Relaxed structures: Pm-3m NiAl(110) on Pm-3n V3Ge(110)

8 cells of NiAl(110) on 3 of V3Ge(110), with [1-10] along [1-11]; the film is strained by +1.4% and +1.4% in the plane and −0.6% along its normal. The learned potential PET-MAD placed the film on the substrate, for up to three pairs of terminations. DFT then relaxed up to 6 Å on each side of the interface, with the rest of the substrate held and the rest of the film rigid, and the same atoms of each slab alone.

The interface (48 Al, 24 Ge, 48 Ni and 72 V atoms), relaxed in r2SCAN+rVV10:
192
Lattice="4.7298 6.6889 0 -9.4596 6.6889 0 0 0 38.4" pbc="T T F"
Ge -2.365 3.379 7.179
Ge 2.365 3.379 7.179
Ge -4.728 6.644 7.176
Ge 0.001 6.644 7.176
Ge -2.365 10.068 7.179
Ge -4.729 13.333 7.176
V -4.73 4.091 7.854
V 0 4.091 7.854
V -7.094 5.938 7.858
V -2.364 5.938 7.858
V 2.365 5.938 7.858
V -4.73 10.78 7.854
V -1.179 1.668 8.729
V -8.277 8.357 8.73
V -5.909 8.357 8.729
V -3.547 8.357 8.73
V -1.179 8.357 8.729
V 1.182 8.357 8.73
V -2.364 4.26 9.557
V 2.365 4.26 9.557
V -4.729 5.767 9.555
V 0.001 5.767 9.555
V -2.364 10.949 9.557
V -4.729 12.456 9.555
Ge 0 3.33 10.386
Ge -7.095 6.698 10.387
Ge -2.365 6.698 10.387
Ge 2.365 6.698 10.387
Ge -4.73 10.019 10.386
Ge 0 10.019 10.386
V 0.001 0.84 11.196
V -2.364 2.503 11.195
V -4.729 7.529 11.196
V 0.001 7.528 11.196
V -7.094 9.192 11.195
V -2.364 9.192 11.195
V -5.909 5.015 12.04
V -3.548 5.015 12.04
V -1.179 5.015 12.04
V 1.182 5.015 12.04
V -5.909 11.704 12.04
V -3.548 11.704 12.04
V 0 2.508 12.87
V -7.095 7.525 12.87
V -2.365 7.525 12.87
V 2.365 7.525 12.87
V -4.73 9.197 12.87
V 0 9.197 12.87
Ge 0 0 13.706
Ge -2.365 3.345 13.706
Ge 2.365 3.344 13.706
Ge -4.73 6.689 13.706
Ge 0 6.689 13.706
Ge -2.365 10.033 13.706
V -4.736 4.191 14.507
V 0.004 4.183 14.519
V 2.365 5.842 14.517
V -2.368 5.858 14.538
V -7.092 5.863 14.558
V -4.735 10.859 14.567
V -1.169 1.674 15.339
V -1.182 8.363 15.34
V 1.187 8.359 15.334
V -8.263 8.348 15.356
V -5.922 8.358 15.383
V -3.56 8.372 15.358
V 2.401 4.132 16.202
V -2.354 4.202 16.216
V -4.744 5.914 16.223
V -0.002 5.879 16.211
V -2.404 10.866 16.234
V -4.706 12.527 16.232
Ge -4.742 3.422 16.936
Ge 2.384 6.611 16.936
Ge 0.026 3.374 16.955
Ge -2.367 6.707 17.005
Ge -7.096 6.701 17.052
Ge -4.735 10.005 17.067
V -2.379 2.462 17.803
V 0.079 7.586 17.828
V -2.315 9.197 17.935
V 0.002 0.848 17.963
V -4.748 7.51 17.991
V -7.112 9.19 18.033
V -5.924 5.033 18.695
V -1.189 5.039 18.717
V 1.202 5.003 18.736
V -3.567 5.071 18.72
V -3.61 11.731 18.713
V -5.962 11.615 18.776
V -0.069 2.639 19.335
V 2.533 7.412 19.288
V 0.203 9.333 19.309
V -2.249 7.513 19.436
V -7.214 7.443 19.573
V -4.799 9.183 19.564
Ni 0.162 6.776 20.218
Ni -2.349 3.328 20.326
Al -2.427 10.121 20.482
Al -4.857 6.745 20.597
Al -7.218 9.815 20.768
Al -4.829 13.158 20.764
Ni -4.851 4.395 21.046
Ni 2.28 5.538 21.137
Ni -7.207 5.686 21.104
Al -0.15 4.503 21.199
Al -2.538 5.643 21.246
Ni -4.848 10.83 21.197
Ni -0.39 1.994 21.486
Al -0.588 8.688 21.537
Al 1.929 7.943 21.594
Ni -3.072 8.124 21.555
Ni -5.822 8.291 22.183
Al -8.223 7.713 22.947
Ni -1.617 10.143 23.145
Ni 0.849 3.522 23.194
Al -3.886 4.186 23.23
Al -6.14 5.926 23.175
Al 0.882 6.027 23.197
Ni 3.421 6.855 23.208
Al -3.974 9.474 23.229
Al -6.237 11.016 23.162
Ni -3.831 11.953 23.241
Ni -3.865 6.631 23.253
Al -1.542 2.711 23.356
Ni -1.488 5.123 23.369
Al -1.632 7.553 23.466
Ni 0.741 8.457 23.544
Ni -0.185 1.743 25.136
Al -5.109 7.684 25.118
Ni 2.082 5.108 25.195
Ni -5.085 5.185 25.236
Ni -7.427 6.821 25.212
Al -7.364 9.322 25.161
Al -2.699 11.031 25.216
Al -5.028 12.669 25.234
Ni -2.748 3.452 25.276
Al -0.292 4.272 25.272
Al -2.725 5.957 25.3
Ni -0.282 6.76 25.281
Al 2.12 7.61 25.264
Ni -2.822 8.557 25.27
Al -0.441 9.365 25.303
Ni -5.056 10.212 25.28
Al -1.515 2.635 27.25
Ni 0.85 3.47 27.26
Al -3.88 4.307 27.25
Ni -1.515 5.143 27.26
Al -6.245 5.979 27.25
Al 0.849 5.979 27.25
Ni -3.88 6.815 27.26
Ni 3.215 6.815 27.26
Al -8.61 7.652 27.25
Al -1.515 7.652 27.25
Ni -6.245 8.487 27.26
Ni 0.85 8.487 27.26
Al -3.88 9.324 27.25
Ni -1.515 10.159 27.26
Al -6.245 10.996 27.25
Ni -3.88 11.832 27.26
Ni -0.332 1.8 29.212
Ni -2.697 3.472 29.212
Ni -5.062 5.144 29.212
Ni 2.032 5.144 29.212
Ni -7.427 6.817 29.212
Ni -0.332 6.817 29.212
Ni -2.697 8.489 29.212
Ni -5.062 10.161 29.212
Al -0.333 4.308 29.267
Al -2.697 5.981 29.267
Al -5.062 7.653 29.267
Al 2.032 7.653 29.267
Al -7.427 9.325 29.267
Al -0.332 9.325 29.267
Al -2.697 10.997 29.267
Al -5.062 12.67 29.267
Ni 0.854 3.476 31.171
Ni -1.511 5.148 31.171
Ni -3.876 6.821 31.171
Ni 3.219 6.821 31.171
Ni -6.241 8.493 31.171
Ni 0.854 8.493 31.171
Ni -1.511 10.165 31.171
Ni -3.876 11.837 31.171
Al -1.513 2.64 31.298
Al -3.878 4.313 31.298
Al -6.243 5.985 31.298
Al 0.852 5.985 31.298
Al -8.608 7.657 31.298
Al -1.513 7.657 31.298
Al -3.878 9.329 31.298
Al -6.243 11.002 31.298

The strained slab of Pm-3m NiAl(110) alone (48 Al and 48 Ni atoms), relaxed in r2SCAN+rVV10:
96
Lattice="4.7298 6.6889 0 -9.4596 6.6889 0 0 0 24" pbc="T T F"
Al -0.336 4.314 6.891
Al -2.701 5.987 6.891
Al -5.065 7.659 6.891
Al 2.029 7.659 6.891
Al -7.43 9.331 6.891
Al -0.336 9.331 6.891
Al -2.701 11.004 6.891
Al -5.065 12.676 6.891
Ni -0.336 1.806 7.078
Ni -2.7 3.478 7.077
Ni -5.065 5.151 7.078
Ni 2.03 5.151 7.078
Ni -7.43 6.823 7.078
Ni -0.336 6.823 7.077
Ni -2.701 8.495 7.077
Ni -5.065 10.167 7.078
Al -1.518 2.642 8.967
Ni 0.846 3.478 8.989
Al -3.883 4.314 8.967
Ni -1.518 5.15 8.989
Al -6.248 5.986 8.967
Al 0.846 5.986 8.967
Ni -3.883 6.822 8.989
Ni 3.211 6.822 8.989
Al -8.613 7.658 8.967
Al -1.519 7.658 8.967
Ni -6.248 8.494 8.989
Ni 0.847 8.494 8.989
Al -3.883 9.331 8.967
Ni -1.518 10.167 8.989
Al -6.248 11.003 8.967
Ni -3.883 11.839 8.989
Ni -0.336 1.805 10.97
Ni -2.701 3.477 10.97
Al -0.336 4.314 10.986
Ni -5.066 5.149 10.97
Ni 2.029 5.149 10.97
Al -2.701 5.986 10.986
Ni -7.431 6.822 10.97
Ni -0.336 6.822 10.97
Al -5.066 7.658 10.986
Al 2.029 7.658 10.986
Ni -2.701 8.494 10.97
Al -7.431 9.33 10.986
Al -0.336 9.33 10.986
Ni -5.066 10.166 10.97
Al -2.701 11.002 10.986
Al -5.066 12.675 10.986
Al -1.519 2.641 12.996
Ni 0.846 3.477 13.006
Al -3.884 4.313 12.996
Ni -1.519 5.149 13.006
Al -6.249 5.986 12.996
Al 0.846 5.986 12.996
Ni -3.883 6.821 13.006
Ni 3.211 6.821 13.006
Al -8.614 7.658 12.996
Al -1.519 7.658 12.996
Ni -6.248 8.493 13.006
Ni 0.846 8.493 13.006
Al -3.884 9.33 12.996
Ni -1.519 10.166 13.006
Al -6.249 11.002 12.996
Ni -3.883 11.838 13.006
Ni -0.336 1.806 14.958
Ni -2.701 3.478 14.958
Al -0.336 4.315 15.013
Ni -5.066 5.151 14.958
Ni 2.029 5.151 14.958
Al -2.701 5.987 15.013
Ni -7.431 6.823 14.958
Ni -0.336 6.823 14.958
Al -5.066 7.659 15.013
Al 2.029 7.659 15.013
Ni -2.701 8.495 14.958
Al -7.431 9.331 15.013
Al -0.336 9.331 15.013
Ni -5.066 10.167 14.958
Al -2.701 11.004 15.013
Al -5.066 12.676 15.013
Ni 0.85 3.482 16.917
Ni -1.515 5.155 16.917
Ni -3.88 6.827 16.917
Ni 3.215 6.827 16.917
Ni -6.245 8.499 16.917
Ni 0.85 8.499 16.917
Ni -1.515 10.171 16.917
Ni -3.88 11.844 16.917
Al -1.517 2.647 17.044
Al -3.881 4.319 17.044
Al -6.246 5.991 17.044
Al 0.848 5.991 17.044
Al -8.611 7.663 17.044
Al -1.517 7.663 17.044
Al -3.881 9.336 17.044
Al -6.246 11.008 17.044

The interface (48 Al, 24 Ge, 48 Ni and 72 V atoms), relaxed in r2SCAN+rVV10:
192
Lattice="4.7298 6.6889 0 -9.4596 6.6889 0 0 0 38.4" pbc="T T F"
Ge -4.729 6.681 6.929
Ge 0.001 6.68 6.929
Ge -4.728 13.369 6.929
V -4.728 4.163 7.733
V 0.002 4.163 7.733
V -7.094 6.06 7.691
V -2.364 6.06 7.691
V 2.366 6.06 7.691
V -4.728 10.852 7.733
V -1.169 1.657 8.575
V 1.167 1.654 8.58
V -5.899 8.346 8.575
V -3.563 8.343 8.58
V -1.169 8.346 8.575
V 1.167 8.343 8.58
V -2.367 4.243 9.176
V 2.363 4.243 9.176
V -2.367 10.932 9.176
V -4.731 5.768 9.318
V -0.001 5.768 9.318
V -4.731 12.456 9.318
Ge -4.731 3.354 10.204
Ge -0.001 3.354 10.204
Ge -7.095 6.678 10.212
Ge -2.365 6.678 10.212
Ge 2.365 6.678 10.212
Ge -4.731 10.043 10.204
V 0 0.855 10.981
V -2.365 2.538 10.952
V -4.73 7.543 10.981
V 0 7.543 10.981
V -7.095 9.227 10.952
V -2.365 9.227 10.952
V -5.908 5.018 11.843
V -3.548 5.018 11.843
V -1.178 5.018 11.843
V 1.181 5.018 11.843
V -5.908 11.707 11.843
V -3.548 11.707 11.843
V 0 2.508 12.658
V -7.095 7.525 12.658
V -2.365 7.525 12.658
V 2.365 7.525 12.658
V -4.73 9.197 12.658
V 0 9.197 12.658
Ge 0 0 13.494
Ge -2.365 3.345 13.494
Ge 2.365 3.344 13.494
Ge -4.73 6.689 13.494
Ge 0 6.689 13.494
Ge -2.365 10.033 13.494
V -4.73 4.181 14.33
V 0 4.181 14.33
V -7.095 5.853 14.33
V -2.365 5.853 14.33
V 2.365 5.853 14.33
V -4.73 10.87 14.33
V -8.274 8.36 15.144
V -5.898 8.377 15.149
V -1.188 1.667 15.163
V -1.199 8.342 15.161
V -3.554 8.358 15.156
V 1.177 8.364 15.156
V -2.38 4.208 16.01
V 2.342 4.213 16.008
V -4.727 5.839 15.994
V -2.371 10.887 16.004
V -4.717 12.579 16.016
V -0.014 5.924 16.061
Ge -0.038 3.348 16.795
Ge -7.091 6.698 16.765
Ge 2.396 6.68 16.817
Ge 0.017 10.013 16.819
Ge -4.738 10.107 16.826
Ge -2.394 6.662 16.85
V -2.365 2.418 17.531
V -7.12 9.121 17.504
V -2.346 9.134 17.576
V 0.01 0.885 17.745
V -4.745 7.639 17.66
V -0.018 7.545 17.784
V -5.921 5.006 18.348
V 1.191 5.003 18.327
V -3.521 11.814 18.467
V -3.618 5.064 18.637
V -1.133 5.107 18.619
V 3.573 5.129 18.835
V -0.083 2.756 19.315
V -6.642 7.289 19.312
V -2.91 7.477 19.333
V -0.064 9.235 19.342
V -4.787 9.401 19.313
V 2.442 7.311 19.393
Ge -2.424 3.163 19.78
Ge -7.194 9.785 19.776
Ge -2.408 10.034 19.861
Al -9.097 7.002 20.353
Al 1.028 5.165 21.138
Al -1.061 6.914 21.072
Al -5.997 5.415 21.25
Ni -3.785 11.498 21.189
Ni -1.386 4.526 21.429
Ni -3.635 6.23 21.403
Ni 3.207 6.154 21.546
Ni 1.127 7.918 21.524
Ni -5.911 7.979 21.526
Al -1.252 1.948 21.645
Ni 1.107 2.521 21.648
Al -3.82 3.762 21.635
Al -3.644 8.699 21.636
Ni -1.185 9.248 21.652
Al -5.857 10.45 21.668
Ni -7.198 6.247 23.266
Ni -0.1 6.156 23.286
Al -0.092 3.696 23.426
Ni 2.21 4.552 23.448
Al -2.459 5.397 23.434
Al -2.485 10.453 23.392
Al -4.796 12.104 23.439
Ni -0.026 1.156 23.538
Ni -2.445 2.911 23.534
Ni -4.918 4.607 23.479
Al -4.814 7.033 23.481
Al 2.252 7.053 23.529
Ni -2.399 7.857 23.498
Al -7.129 8.7 23.563
Al -0.035 8.674 23.579
Ni -4.793 9.528 23.603
Al -1.24 2.045 25.493
Ni 1.109 2.906 25.49
Al -3.643 3.744 25.49
Ni -1.268 4.539 25.463
Al -6.029 5.413 25.465
Al 1.083 5.401 25.462
Ni -3.604 6.24 25.465
Ni 3.493 6.234 25.479
Al -8.321 7.033 25.481
Al -1.229 7.036 25.472
Ni -5.963 7.907 25.532
Ni 1.133 7.916 25.545
Al -3.588 8.717 25.509
Ni -1.272 9.6 25.479
Al -6.008 10.432 25.495
Ni -3.644 11.204 25.458
Ni -0.073 1.209 27.509
Ni -2.438 2.881 27.509
Al -0.074 3.718 27.499
Ni -4.803 4.554 27.509
Ni 2.292 4.554 27.509
Al -2.439 5.39 27.499
Ni -7.168 6.226 27.509
Ni -0.073 6.226 27.509
Al -4.803 7.063 27.499
Al 2.291 7.063 27.499
Ni -2.438 7.898 27.509
Al -7.168 8.735 27.499
Al -0.074 8.735 27.499
Ni -4.803 9.57 27.509
Al -2.439 10.407 27.499
Al -4.803 12.079 27.499
Al -1.256 2.047 29.515
Ni 1.109 2.883 29.461
Al -3.621 3.72 29.515
Ni -1.256 4.556 29.461
Al -5.986 5.392 29.515
Al 1.109 5.392 29.515
Ni -3.621 6.228 29.461
Ni 3.474 6.228 29.461
Al -8.35 7.064 29.515
Al -1.256 7.064 29.515
Ni -5.986 7.9 29.461
Ni 1.109 7.9 29.461
Al -3.621 8.736 29.515
Ni -1.256 9.572 29.461
Al -5.986 10.409 29.515
Ni -3.621 11.245 29.461
Ni -0.07 1.215 31.419
Ni -2.435 2.887 31.419
Ni -4.799 4.559 31.419
Ni 2.295 4.559 31.419
Ni -7.164 6.232 31.419
Ni -0.07 6.232 31.419
Ni -2.435 7.904 31.419
Ni -4.799 9.576 31.419
Al -0.071 3.724 31.547
Al -2.436 5.396 31.547
Al -4.801 7.068 31.547
Al 2.294 7.068 31.547
Al -7.166 8.741 31.547
Al -0.071 8.741 31.547
Al -2.436 10.413 31.547
Al -4.801 12.085 31.547

The interface (48 Al, 24 Ge, 48 Ni and 72 V atoms), relaxed in r2SCAN+rVV10:
192
Lattice="4.7298 6.6889 0 -9.4596 6.6889 0 0 0 38.4" pbc="T T F"
V -4.733 4.077 7.171
V -0.003 4.077 7.171
V -7.094 5.969 7.173
V -2.364 5.969 7.173
V 2.366 5.969 7.173
V -4.733 10.766 7.171
V -1.193 1.674 8.015
V -8.274 8.358 8.019
V -5.922 8.363 8.015
V -3.545 8.358 8.019
V -1.193 8.363 8.015
V 1.185 8.358 8.019
V -2.368 4.255 8.589
V 2.362 4.255 8.589
V -4.73 5.783 8.585
V 0 5.783 8.585
V -2.368 10.944 8.589
V -4.73 12.472 8.585
Ge -4.732 3.361 9.628
Ge -0.002 3.361 9.628
Ge -7.095 6.672 9.633
Ge -2.365 6.672 9.633
Ge 2.365 6.672 9.633
Ge -4.731 10.05 9.628
V 0.001 0.827 10.354
V -2.366 2.52 10.354
V -4.729 7.516 10.354
V 0.001 7.516 10.354
V -7.095 9.209 10.354
V -2.366 9.209 10.354
V -5.91 5.016 11.246
V -3.547 5.015 11.246
V -1.18 5.016 11.246
V 1.183 5.015 11.246
V -5.91 11.705 11.246
V -3.547 11.704 11.246
V 0.001 2.502 12.071
V -7.094 7.532 12.075
V -2.365 7.532 12.075
V 2.365 7.532 12.075
V -4.729 9.191 12.071
V 0.001 9.191 12.071
Ge 0 0 12.879
Ge -2.365 3.345 12.879
Ge 2.365 3.344 12.879
Ge -4.73 6.689 12.879
Ge 0 6.689 12.879
Ge -2.365 10.033 12.879
V -4.73 4.181 13.715
V 0 4.181 13.715
V -7.095 5.853 13.715
V -2.365 5.853 13.715
V 2.365 5.853 13.715
V -4.73 10.87 13.715
V -1.178 1.677 14.561
V -8.273 8.356 14.567
V -5.915 8.359 14.566
V -3.553 8.371 14.569
V -1.18 8.365 14.562
V 1.184 8.367 14.559
V -2.368 4.209 15.411
V 2.356 4.191 15.413
V 0.008 5.842 15.411
V -4.719 5.852 15.415
V -2.382 10.881 15.417
V -4.721 12.52 15.415
Ge -4.736 3.354 16.195
Ge -0.016 3.352 16.22
Ge -7.088 6.67 16.225
Ge -2.345 6.712 16.215
Ge 2.369 6.692 16.201
Ge -4.737 10.037 16.238
V -0.005 0.909 17.02
V -2.378 2.441 17.008
V 0.009 7.626 17.008
V -7.101 9.106 17.011
V -4.713 7.597 17.052
V -2.367 9.143 17.063
V -3.546 5.045 17.761
V 1.161 5.024 17.788
V -5.893 4.998 17.851
V -1.188 5.048 17.944
V 3.527 5.027 17.851
V -3.529 11.691 17.882
V -0.013 2.652 18.805
V 2.394 7.349 18.777
V -7.145 7.402 18.84
V -2.34 7.417 18.814
V 0.008 9.408 18.819
V -4.741 9.314 18.855
Ge -0.037 0.053 19.313
Ge -2.328 3.246 19.305
Ge 0.058 6.847 19.306
Ge -7.135 9.967 19.28
Ge -4.747 6.751 19.383
Ge -2.37 9.952 19.415
Ni -3.305 5.155 20.322
Al 1.125 4.876 21.02
Al -5.807 4.854 21.082
Al -1.192 1.51 21.218
Ni 1.218 2.357 21.218
Ni 3.517 5.722 21.179
Al -3.55 8.201 21.216
Ni -1.187 8.828 21.219
Ni -1.123 3.941 21.253
Al -1.423 6.392 21.261
Al -8.165 6.536 21.347
Ni 1.173 7.33 21.29
Ni -5.94 7.5 21.272
Ni -3.572 10.764 21.252
Al -3.66 3.056 21.406
Al -5.811 9.919 21.357
Ni -0.046 5.637 23.136
Al 0.006 3.161 23.224
Ni 2.332 4.07 23.166
Al -2.417 4.807 23.172
Ni -7.009 5.611 23.179
Al -4.71 6.497 23.182
Al 2.362 6.505 23.215
Al -2.365 9.855 23.196
Al -4.729 11.57 23.226
Ni 0.002 0.695 23.256
Ni -2.38 2.291 23.27
Ni -4.795 4.016 23.26
Ni -2.367 7.392 23.267
Al -0.024 8.139 23.271
Al -7.102 8.218 23.266
Ni -4.694 8.961 23.254
Al -3.561 3.166 25.239
Ni -1.201 4.004 25.218
Al 1.167 4.843 25.216
Ni -3.535 5.68 25.195
Ni 3.543 5.673 25.224
Al -8.267 6.5 25.219
Al -1.178 6.492 25.228
Ni -5.912 7.35 25.238
Ni 1.181 7.341 25.243
Ni -1.201 9.013 25.242
Al -5.928 9.869 25.216
Ni -3.567 10.671 25.217
Al -1.184 1.491 25.252
Ni 1.177 2.335 25.251
Al -5.924 4.845 25.252
Al -3.554 8.176 25.264
Al -0.005 3.167 27.242
Al -2.37 4.84 27.242
Al -4.734 6.512 27.242
Al 2.36 6.512 27.242
Al -7.099 8.184 27.242
Al -0.005 8.184 27.242
Al -2.37 9.856 27.242
Al -4.734 11.529 27.242
Ni -0.004 0.659 27.252
Ni -2.369 2.331 27.252
Ni -4.734 4.003 27.252
Ni 2.361 4.003 27.252
Ni -7.099 5.675 27.252
Ni -0.004 5.675 27.252
Ni -2.369 7.348 27.252
Ni -4.734 9.02 27.252
Ni 1.178 2.333 29.204
Ni -1.187 4.005 29.204
Ni -3.552 5.677 29.204
Ni 3.543 5.677 29.204
Ni -5.917 7.349 29.204
Ni 1.178 7.349 29.204
Ni -1.187 9.022 29.204
Ni -3.552 10.694 29.204
Al -1.187 1.497 29.259
Al -3.552 3.169 29.259
Al -5.917 4.841 29.259
Al 1.178 4.841 29.259
Al -8.281 6.513 29.259
Al -1.187 6.513 29.259
Al -3.552 8.185 29.259
Al -5.917 9.858 29.259
Ni 0 0.664 31.163
Ni -2.365 2.337 31.163
Ni -4.73 4.009 31.163
Ni 2.364 4.009 31.163
Ni -7.095 5.681 31.163
Ni -0.001 5.681 31.163
Ni -2.365 7.353 31.163
Ni -4.73 9.025 31.163
Al -0.002 3.173 31.29
Al -2.367 4.845 31.29
Al -4.732 6.518 31.29
Al 2.363 6.518 31.29
Al -7.097 8.19 31.29
Al -0.002 8.19 31.29
Al -2.367 9.862 31.29
Al -4.732 11.534 31.29

The slab of Pm-3n V3Ge(110) alone (24 Ge and 72 V atoms), relaxed in r2SCAN+rVV10:
96
Lattice="4.7298 6.6889 0 -9.4596 6.6889 0 0 0 25.6" pbc="T T F"
V -4.733 4.077 6.678
V -0.003 4.077 6.678
V -7.094 5.969 6.679
V -2.364 5.969 6.679
V 2.366 5.969 6.679
V -4.733 10.766 6.678
V -1.193 1.674 7.521
V -8.274 8.358 7.525
V -5.922 8.363 7.521
V -3.545 8.358 7.525
V -1.193 8.363 7.521
V 1.185 8.358 7.525
V -2.368 4.255 8.095
V 2.362 4.255 8.095
V -4.73 5.783 8.091
V 0 5.783 8.091
V -2.368 10.944 8.095
V -4.73 12.472 8.091
Ge -4.732 3.361 9.134
Ge -0.002 3.361 9.134
Ge -7.095 6.672 9.139
Ge -2.365 6.672 9.139
Ge 2.365 6.672 9.139
Ge -4.731 10.05 9.134
V 0.001 0.827 9.86
V -2.366 2.52 9.86
V -4.729 7.516 9.86
V 0.001 7.516 9.86
V -7.095 9.209 9.86
V -2.366 9.209 9.86
V -5.91 5.016 10.752
V -3.547 5.015 10.752
V -1.18 5.016 10.752
V 1.183 5.015 10.752
V -5.91 11.705 10.752
V -3.547 11.704 10.752
V 0.001 2.502 11.577
V -7.094 7.532 11.581
V -2.365 7.532 11.581
V 2.365 7.532 11.581
V -4.729 9.191 11.577
V 0.001 9.191 11.577
Ge 0 0 12.385
Ge -2.365 3.345 12.385
Ge 2.365 3.344 12.385
Ge -4.73 6.689 12.385
Ge 0 6.689 12.385
Ge -2.365 10.033 12.385
V -4.73 4.181 13.221
V 0 4.181 13.221
V -7.095 5.853 13.221
V -2.365 5.853 13.221
V 2.365 5.853 13.221
V -4.73 10.87 13.221
V -1.182 1.673 14.063
V 1.183 1.672 14.061
V -5.912 8.362 14.063
V -3.546 8.361 14.061
V -1.182 8.362 14.063
V 1.183 8.361 14.061
V -2.367 4.189 14.909
V 2.363 4.189 14.909
V -4.726 5.845 14.909
V 0.004 5.845 14.909
V -2.367 10.878 14.909
V -4.726 12.534 14.909
Ge -4.73 3.37 15.717
Ge 0 3.37 15.717
Ge -7.093 6.664 15.718
Ge -2.363 6.664 15.718
Ge 2.367 6.664 15.718
Ge -4.73 10.059 15.717
V -0.002 0.93 16.537
V -2.362 2.414 16.537
V -4.731 7.619 16.537
V -0.002 7.619 16.537
V -7.092 9.103 16.537
V -2.362 9.103 16.537
V -5.911 5.017 17.436
V -3.546 5.017 17.433
V -1.181 5.017 17.436
V 1.184 5.017 17.433
V 3.548 5.017 17.436
V -3.546 11.706 17.433
V 0.002 2.611 18.257
V -7.092 7.423 18.257
V -2.362 7.423 18.257
V 2.367 7.423 18.258
V -4.728 9.3 18.257
V 0.002 9.3 18.257
Ge 0.003 0.102 18.919
Ge -2.363 3.243 18.919
Ge -4.727 6.79 18.919
Ge 0.003 6.79 18.919
Ge -7.093 9.932 18.919
Ge -2.363 9.932 18.919
